Relaxed surfaces of Ti3Se3S (P63/m)

Miller indices refer to the conventional cell with roughly a = 9.8 Å, c = 3.5 Å. A slab's termination, or an adsorbate's site, needn't be the most stable one. Unless it was free, the lattice is the bulk crystal's, which may come from another functional.

A (30-31) slab with H added as an adsorbate (1 H, 8 S, 24 Se and 24 Ti atoms), relaxed in r2SCAN with the first 28 atoms held:
57
Lattice="9.7874 0 0 4.8937 13.4727 0 0 0 24.3645" pbc="T T F"
Se 6.382 12.223 6.089
Se 7.81 0.259 6.838
S 4.935 9.233 7.067
Ti 13.804 11.522 7.227
Se 3.348 4.632 7.261
Ti 2.994 0.096 7.525
Ti 4.416 6.886 7.579
Se 6.723 6.19 7.802
S 4.891 1.588 8.099
Se 11.732 10.46 8.146
Ti 6.57 10.82 8.141
Se 1.21 1.583 8.249
Ti 5.541 4.017 8.235
Ti 10.935 12.812 8.361
Se 7.839 3.11 9.077
Ti 8.706 0.741 9.221
Se 8.637 11.86 9.15
Ti 3.121 2.861 9.314
Ti 4.104 9.543 9.404
S 4.87 11.946 9.367
Se 3.124 7.24 9.631
Ti 5.596 6.688 10.105
Se 6.564 9.051 10.071
Ti 6.729 13.377 10.126
Ti 5.924 2.021 10.392
Se 11.088 4.222 10.542
S 4.836 4.312 10.46
Se 11.726 13.165 10.643
Se 3.595 1.301 11.33
Se 7.828 5.825 11.323
S 9.84 1.206 11.398
Ti 8.736 3.474 11.457
Ti 3.058 5.624 11.706
Se 13.02 9.953 11.785
Ti 13.98 12.318 11.76
Se 6.667 11.757 12.235
Ti 1.775 2.656 12.537
S 4.904 7.049 12.51
Ti 5.699 9.452 12.465
Se 10.959 7.123 12.609
Ti 5.942 4.786 12.685
Se 6.813 2.408 12.79
Ti 9.117 1.481 13.616
S 9.764 3.875 13.731
Se 3.592 4.019 13.651
Ti 8.725 6.196 13.688
Ti 3.215 8.209 13.718
Se 7.815 8.53 13.779
Se 12.84 12.785 14.062
Ti 5.368 12.113 14.285
Ti 11.479 5.533 14.414
Se 1.532 0.891 14.595
Ti 5.736 7.456 14.671
S 4.845 9.775 14.792
Se 6.819 5.231 15.055
H 9.914 6.277 15.153
Se 3.356 6.834 15.765

A (30-31) slab with N added as an adsorbate (1 N, 8 S, 24 Se and 24 Ti atoms), relaxed in r2SCAN with the first 28 atoms held:
57
Lattice="9.7874 0 0 4.8937 13.4727 0 0 0 24.3645" pbc="T T F"
Se 6.382 12.223 6.089
Se 7.81 0.259 6.838
S 4.935 9.233 7.067
Ti 13.804 11.522 7.227
Se 3.348 4.632 7.261
Ti 2.994 0.096 7.525
Ti 4.416 6.886 7.579
Se 6.723 6.19 7.802
S 4.891 1.588 8.099
Se 11.732 10.46 8.146
Ti 6.57 10.82 8.141
Se 1.21 1.583 8.249
Ti 5.541 4.017 8.235
Ti 10.935 12.812 8.361
Se 7.839 3.11 9.077
Ti 8.706 0.741 9.221
Se 8.637 11.86 9.15
Ti 3.121 2.861 9.314
Ti 4.104 9.543 9.404
S 4.87 11.946 9.367
Se 3.124 7.24 9.631
Ti 5.596 6.688 10.105
Se 6.564 9.051 10.071
Ti 6.729 13.377 10.126
Ti 5.924 2.021 10.392
Se 11.088 4.222 10.542
S 4.836 4.312 10.46
Se 11.726 13.165 10.643
Se 7.845 5.812 11.233
Se 3.599 1.299 11.315
S 9.865 1.239 11.383
Ti 8.752 3.473 11.495
Ti 3.058 5.614 11.733
Ti 13.957 12.298 11.69
Se 12.989 9.959 11.802
Se 6.631 11.758 12.254
Ti 1.798 2.663 12.546
S 4.916 7.044 12.505
Ti 5.669 9.446 12.466
Ti 5.98 4.75 12.649
Se 10.937 7.126 12.72
Se 6.826 2.372 12.804
Ti 8.639 6.16 13.51
N 13.536 12.9 13.527
Ti 9.091 1.408 13.64
Se 3.689 3.938 13.614
Ti 3.218 8.187 13.719
Se 7.824 8.519 13.739
S 9.795 3.911 13.781
Ti 11.675 5.403 14.339
Ti 5.316 12.132 14.335
Se 1.579 0.908 14.565
Ti 5.748 7.46 14.657
S 4.819 9.77 14.804
Se 6.863 5.256 15.031
Se 12.875 13.139 15.261
Se 3.384 6.768 15.771

A (30-31) slab with N added as an adsorbate (1 N, 8 S, 24 Se and 24 Ti atoms), relaxed in r2SCAN with the first 28 atoms held:
57
Lattice="9.7874 0 0 4.8937 13.4727 0 0 0 24.3645" pbc="T T F"
Se 6.382 12.223 6.089
Se 7.81 0.259 6.838
S 4.935 9.233 7.067
Ti 13.804 11.522 7.227
Se 3.348 4.632 7.261
Ti 2.994 0.096 7.525
Ti 4.416 6.886 7.579
Se 6.723 6.19 7.802
S 4.891 1.588 8.099
Se 11.732 10.46 8.146
Ti 6.57 10.82 8.141
Se 1.21 1.583 8.249
Ti 5.541 4.017 8.235
Ti 10.935 12.812 8.361
Se 7.839 3.11 9.077
Ti 8.706 0.741 9.221
Se 8.637 11.86 9.15
Ti 3.121 2.861 9.314
Ti 4.104 9.543 9.404
S 4.87 11.946 9.367
Se 3.124 7.24 9.631
Ti 5.596 6.688 10.105
Se 6.564 9.051 10.071
Ti 6.729 13.377 10.126
Ti 5.924 2.021 10.392
Se 11.088 4.222 10.542
S 4.836 4.312 10.46
Se 11.726 13.165 10.643
Se 3.605 1.291 11.33
S 9.833 1.212 11.396
Ti 8.717 3.453 11.429
Se 7.802 5.799 11.413
Ti 3.091 5.597 11.667
Se 13.015 9.967 11.788
Ti 13.983 12.334 11.767
Se 6.675 11.76 12.228
Ti 1.782 2.625 12.502
S 4.901 7.057 12.531
Ti 5.691 9.469 12.468
Ti 5.905 4.764 12.724
Se 11.036 7.088 12.696
Se 6.799 2.397 12.79
Ti 9.11 1.458 13.615
S 9.752 3.825 13.696
Se 3.529 4.031 13.67
Ti 3.279 8.296 13.761
Se 7.767 8.58 13.851
Ti 8.711 6.257 14.01
Se 12.838 12.778 14.076
Ti 5.385 12.137 14.278
Se 1.542 0.901 14.59
Ti 11.424 5.666 14.687
Ti 5.681 7.488 14.736
S 4.859 9.834 14.817
Se 6.688 5.203 15.092
N 9.868 6.206 15.374
Se 3.418 6.945 15.864

A (30-31) slab with N added as an adsorbate (1 N, 8 S, 24 Se and 24 Ti atoms), relaxed in r2SCAN with the first 28 atoms held:
57
Lattice="9.7874 0 0 4.8937 13.4727 0 0 0 24.3645" pbc="T T F"
Se 6.382 12.223 6.089
Se 7.81 0.259 6.838
S 4.935 9.233 7.067
Ti 13.804 11.522 7.227
Se 3.348 4.632 7.261
Ti 2.994 0.096 7.525
Ti 4.416 6.886 7.579
Se 6.723 6.19 7.802
S 4.891 1.588 8.099
Se 11.732 10.46 8.146
Ti 6.57 10.82 8.141
Se 1.21 1.583 8.249
Ti 5.541 4.017 8.235
Ti 10.935 12.812 8.361
Se 7.839 3.11 9.077
Ti 8.706 0.741 9.221
Se 8.637 11.86 9.15
Ti 3.121 2.861 9.314
Ti 4.104 9.543 9.404
S 4.87 11.946 9.367
Se 3.124 7.24 9.631
Ti 5.596 6.688 10.105
Se 6.564 9.051 10.071
Ti 6.729 13.377 10.126
Ti 5.924 2.021 10.392
Se 11.088 4.222 10.542
S 4.836 4.312 10.46
Se 11.726 13.165 10.643
Se 7.769 5.786 11.265
S 9.76 1.172 11.417
Se 3.553 1.316 11.351
Ti 8.72 3.458 11.481
Ti 13.934 12.264 11.706
Ti 3.055 5.597 11.789
Se 12.995 9.909 11.764
N 7.2 2.572 12.315
Se 6.625 11.788 12.268
S 4.911 7.056 12.522
Ti 5.667 9.453 12.471
Ti 1.606 2.673 12.575
Se 10.912 7.161 12.684
Ti 8.595 6.238 13.437
Ti 8.457 1.483 13.609
Ti 6.26 3.536 13.629
Se 3.667 3.815 13.603
S 9.72 4.044 13.737
Ti 3.183 8.174 13.706
Se 7.835 8.599 13.705
Se 12.612 12.619 13.906
Ti 5.188 12.125 14.222
Ti 11.7 5.426 14.277
Se 0.997 1.041 14.621
Ti 5.72 7.572 14.634
S 4.778 9.806 14.785
Se 6.973 5.465 15.177
Se 6.774 2.05 15.358
Se 3.389 6.766 15.75

A (30-31) slab (8 S, 24 Se and 24 Ti atoms), relaxed in r2SCAN with the first 28 atoms held:
56
Lattice="9.7874 0 0 4.8937 13.4727 0 0 0 24.3645" pbc="T T F"
Se 6.382 12.223 6.089
Se 7.81 0.259 6.838
S 4.935 9.233 7.067
Ti 13.804 11.522 7.227
Se 3.348 4.632 7.261
Ti 2.994 0.096 7.525
Ti 4.416 6.886 7.579
Se 6.723 6.19 7.802
S 4.891 1.588 8.099
Se 11.732 10.46 8.146
Ti 6.57 10.82 8.141
Se 1.21 1.583 8.249
Ti 5.541 4.017 8.235
Ti 10.935 12.812 8.361
Se 7.839 3.11 9.077
Ti 8.706 0.741 9.221
Se 8.637 11.86 9.15
Ti 3.121 2.861 9.314
Ti 4.104 9.543 9.404
S 4.87 11.946 9.367
Se 3.124 7.24 9.631
Ti 5.596 6.688 10.105
Se 6.564 9.051 10.071
Ti 6.729 13.377 10.126
Ti 5.924 2.021 10.392
Se 11.088 4.222 10.542
S 4.836 4.312 10.46
Se 11.726 13.165 10.643
Se 7.85 5.829 11.219
Se 3.594 1.298 11.323
S 9.847 1.209 11.404
Ti 8.758 3.501 11.47
Ti 3.059 5.614 11.738
Se 13.015 9.942 11.794
Ti 13.979 12.308 11.758
Se 6.663 11.753 12.235
Ti 1.778 2.661 12.549
S 4.917 7.049 12.496
Ti 5.689 9.449 12.458
Ti 5.978 4.781 12.643
Se 10.941 7.131 12.711
Se 6.844 2.413 12.785
Ti 8.642 6.183 13.499
Ti 9.14 1.506 13.627
Se 3.688 3.936 13.615
Ti 3.218 8.172 13.724
Se 7.848 8.535 13.712
S 9.793 3.935 13.761
Se 12.854 12.805 14.063
Ti 11.691 5.425 14.339
Ti 5.372 12.107 14.287
Se 1.544 0.889 14.604
Ti 5.777 7.472 14.633
S 4.853 9.76 14.794
Se 6.875 5.262 15.024
Se 3.41 6.767 15.775

A (30-31) slab (10 S, 30 Se and 30 Ti atoms), relaxed in r2SCAN:
70
Lattice="9.7874 0 0 4.8937 13.4727 0 0 0 26.5607" pbc="T T F"
Se 6.403 12.241 7.332
Se 7.813 0.273 8.086
S 4.936 9.257 8.333
Se 3.387 4.66 8.498
Ti 13.813 11.543 8.478
Ti 2.998 0.118 8.783
Ti 4.445 6.911 8.839
Se 6.751 6.223 9.089
S 4.891 1.614 9.333
Se 11.742 10.48 9.397
Ti 6.583 10.838 9.39
Se 1.213 1.591 9.52
Ti 5.573 4.042 9.478
Ti 10.927 12.824 9.599
Se 7.851 3.102 10.298
Se 8.631 11.888 10.42
Ti 8.709 0.722 10.487
Ti 3.118 2.893 10.598
S 4.888 11.956 10.608
Ti 4.115 9.566 10.706
Se 3.145 7.239 10.887
Se 6.567 9.061 11.309
Ti 5.61 6.689 11.403
Ti 6.716 13.396 11.407
Ti 5.954 2.033 11.638
S 4.863 4.32 11.696
Se 11.056 4.257 11.717
Se 11.712 13.151 11.888
Se 7.846 5.834 12.548
Se 3.622 1.305 12.555
S 9.797 1.189 12.719
Ti 8.735 3.469 12.671
Ti 3.097 5.555 12.904
Ti 13.957 12.272 12.925
Se 12.962 9.939 13.047
Se 6.613 11.768 13.514
Ti 5.618 9.435 13.635
Ti 1.797 2.679 13.657
S 4.884 7.045 13.842
Ti 5.946 4.766 13.889
Se 6.835 2.401 14.013
Se 11.059 6.929 14.006
Se 7.863 8.556 14.673
Se 3.625 3.977 14.843
S 9.818 3.914 14.864
Ti 8.727 6.201 14.922
Ti 9.071 1.545 15.157
Ti 3.072 8.311 15.153
Se 13.007 12.646 15.252
Se 1.749 0.996 15.674
Ti 5.672 12.141 15.854
Ti 11.564 5.341 15.963
S 4.899 9.751 15.953
Ti 5.972 7.512 16.074
Se 10.944 9.819 16.141
Se 6.83 5.132 16.262
Se 3.68 6.643 17.04
Ti 8.648 8.883 16.961
Ti 9.108 4.192 17.083
S 9.79 6.62 17.228
Ti 12.991 10.869 17.171
Se 7.833 11.227 17.164
Se 7.93 2.012 17.472
Ti 10.236 1.324 17.722
Ti 11.683 8.116 17.778
Se 1.507 3.575 18.062
Ti 5.762 10.164 18.083
S 4.851 12.45 18.227
Se 6.869 7.962 18.475
Se 13.172 9.466 19.228

A (11-20) slab (6 S, 18 Se and 18 Ti atoms), relaxed in r2SCAN:
42
Lattice="3.4908 0 0 0 16.9522 0 0 0 29.3811" pbc="T T F"
S 0.873 11.143 7.344
Se 0.873 7.83 8.151
Ti 2.618 9.678 8.272
Se 0.873 3.348 8.515
Ti 2.618 12.443 8.579
Se 0.873 14.191 9.211
Ti 0.873 5.609 9.357
Se 2.618 0.444 10.438
Ti 2.618 3.176 10.409
Se 2.618 10.806 10.472
Se 2.618 5.697 11.087
Ti 0.873 12.586 11.22
Ti 0.873 15.76 11.397
S 0.873 2.874 12.201
S 2.618 14.108 12.168
Ti 2.618 1.183 12.88
Ti 2.618 4.296 13.328
Se 0.873 11.42 13.567
Se 0.873 16.562 13.82
Ti 0.873 13.941 13.963
Se 0.873 5.922 14.23
Se 2.618 2.554 15.151
Ti 2.618 11.487 15.418
Se 2.618 8.866 15.561
Se 2.618 14.008 15.814
Ti 0.873 4.18 16.053
Ti 0.873 7.293 16.501
S 2.618 5.602 17.18
S 0.873 11.321 17.213
Ti 2.618 9.668 17.984
Ti 2.618 12.843 18.162
Se 0.873 2.779 18.294
Se 0.873 8.032 18.943
Se 0.873 14.622 18.909
Ti 0.873 5.3 18.972
Ti 2.618 2.867 20.024
Se 2.618 11.237 20.17
Ti 0.873 12.986 20.802
Se 2.618 5.128 20.866
Ti 0.873 15.751 21.109
Se 2.618 0.646 21.23
S 2.618 14.285 22.038

A (10-10) slab (4 S, 12 Se and 12 Ti atoms), relaxed in r2SCAN with the first 10 atoms held:
28
Lattice="3.4908 0 0 0 9.7874 0 0 0 30.2562" pbc="T T F"
Ti 0.873 5.958 12.727
Ti 2.618 8.723 12.805
Se 2.618 1.26 14.038
Ti 0.873 3.104 13.983
S 2.618 4.894 14.179
Se 0.873 7.849 14.43
Ti 0.873 5.619 15.826
Se 0.873 3.198 16.612
Se 2.618 6.589 17.396
Ti 2.618 4.169 18.182
Ti 0.873 0.423 7.721
Se 0.873 7.888 8.047
Se 2.618 1.749 8.887
Ti 2.618 9.036 9.658
Se 2.618 6.822 11.104
S 0.873 9.781 11.339
Se 0.873 3.631 11.497
Ti 2.618 1.78 11.55
Se 2.618 1.984 19.687
S 0.873 4.945 19.822
Se 0.873 8.609 19.868
Ti 2.618 6.717 20.002
Ti 0.873 1.072 21.314
Ti 2.618 3.954 21.329
Ti 0.873 8.148 22.278
Se 2.618 6.293 22.536
S 2.618 9.774 22.745
Se 0.873 3.038 22.904

A (10-11) slab (8 S, 24 Se and 24 Ti atoms), relaxed in r2SCAN:
56
Lattice="9.7874 0 0 4.8937 9.1668 0 0 0 27.0731" pbc="T T F"
Se 6.329 6.308 7.013
S 9.85 7.037 7.356
Se 3.171 0.711 7.977
Se 2.322 4.316 8.015
Ti 4.149 5.92 8.177
Ti 10.345 9.039 8.494
Ti 6.614 4.541 8.668
Ti 8.051 7.396 8.936
Se 12.805 7.969 8.877
Se 6.485 2.077 9.097
Ti 4.009 2.743 9.148
Ti 10.92 6.296 9.402
Se 8.599 5.073 9.971
S 4.881 4.947 10.171
Se 6.18 8.083 10.586
S 9.761 8.171 10.591
Ti 3.847 6.97 11.094
Se 3.142 1.964 11.298
Ti 5.588 1.208 11.497
Ti 6.695 5.766 11.571
Se 11.736 5.362 11.668
Se 12.728 9.136 12.106
Ti 4.151 4.073 12.315
Ti 7.985 8.678 12.27
Se 6.581 3.32 12.539
Ti 10.875 7.505 12.729
Se 8.538 6.386 13.219
S 4.893 6.275 13.287
S 4.895 0.372 13.786
Se 1.25 0.261 13.854
Ti 13.594 8.309 14.344
Se 3.206 3.326 14.534
Ti 5.636 2.574 14.758
Ti 6.696 7.135 14.803
Se 11.74 6.677 14.967
Se 7.839 1.284 15.405
Ti 3.093 0.88 15.502
Ti 4.199 5.439 15.576
Se 6.646 4.682 15.775
Ti 10.834 8.843 15.979
S 4.92 7.642 16.483
Se 8.501 7.73 16.487
S 4.907 1.699 16.903
Se 1.188 1.573 17.102
Ti 8.654 0.351 17.671
Ti 5.778 3.903 17.925
Se 3.302 4.569 17.976
Ti 6.63 8.418 18.137
Se 11.663 7.844 18.197
Ti 3.174 2.106 18.405
Ti 4.336 6.774 18.579
Ti 5.638 0.727 18.896
Se 7.465 2.33 19.058
Se 6.616 5.935 19.096
S 4.831 8.776 19.717
Se 3.458 0.338 20.06

A (12-31) slab (10 S, 30 Se and 30 Ti atoms), relaxed in r2SCAN:
70
Lattice="10.3913 0 0 -2.264 11.8072 0 0 0 27.8838" pbc="T T F"
Se 5.691 9.144 7.484
Se -0.676 9.882 7.969
Se 8.983 3.75 9.047
Se 5.236 3.143 9.142
S 7.934 7.12 9.086
Ti 1.409 10.649 9.077
Ti 4.251 9.328 9.31
S 3.728 11.637 9.3
Ti 6.91 4.967 9.438
Ti 7.355 9.514 9.405
Ti 7.361 1.917 9.503
Se 9.41 0.261 9.622
Ti -0.378 8.196 9.77
Se 2.057 8.507 10.225
Se 2.575 0.56 10.385
Ti 4.946 1.213 11.091
Se 5.626 8.817 11.216
Ti 5.337 11.363 11.302
S -1.473 9.494 11.388
Se -0.345 6.166 11.512
Ti 8.503 4.123 11.587
Ti 7.756 7.291 11.566
Ti 0.404 0.092 11.794
S 7.217 1.982 11.835
Se 6.22 5.286 11.762
Ti 0.829 10.302 11.849
Se 0.211 2.599 12.066
Se 3.827 2.775 12.75
Se 3.138 11.047 12.674
Se 6.75 11.116 13.444
Ti 6.157 3.392 13.564
Ti 8.844 1.811 13.728
S -0.231 11.757 13.71
Se 0.77 8.498 13.787
Ti -1.542 9.598 13.846
Ti -0.641 6.425 14.038
Se 7.439 7.524 14.096
Ti 1.628 2.404 14.155
S 8.44 4.265 14.173
Ti 4.316 0.824 14.32
Se 1.458 4.906 14.44
Se 6.646 1.44 15.134
Se 5.071 4.975 15.21
Se -0.129 1.616 15.818
S 3.256 2.234 16.049
Ti 7.379 5.721 16.034
Ti -0.323 4.123 16.089
Se 1.989 10.737 16.122
Ti 1.969 0.092 16.297
Ti 0.453 8.732 16.318
Se -1.838 9.857 16.372
S -0.709 6.529 16.495
Ti 2.871 4.66 16.582
Se 2.583 7.205 16.668
Ti 5.527 3.002 16.793
Se 7.898 3.655 17.499
Se 6.152 7.515 17.659
Ti 8.587 7.826 18.114
Se 1.063 3.954 18.262
Ti 3.112 2.299 18.381
Ti 1.298 11.056 18.446
Ti 0.854 6.508 18.479
S 4.481 4.386 18.584
Ti 3.957 6.694 18.574
Se 5.237 1.072 18.742
Se 1.489 0.465 18.836
Ti 6.799 5.373 18.807
S 0.275 8.902 18.798
Se 8.884 6.141 19.914
Se 2.518 6.878 20.399
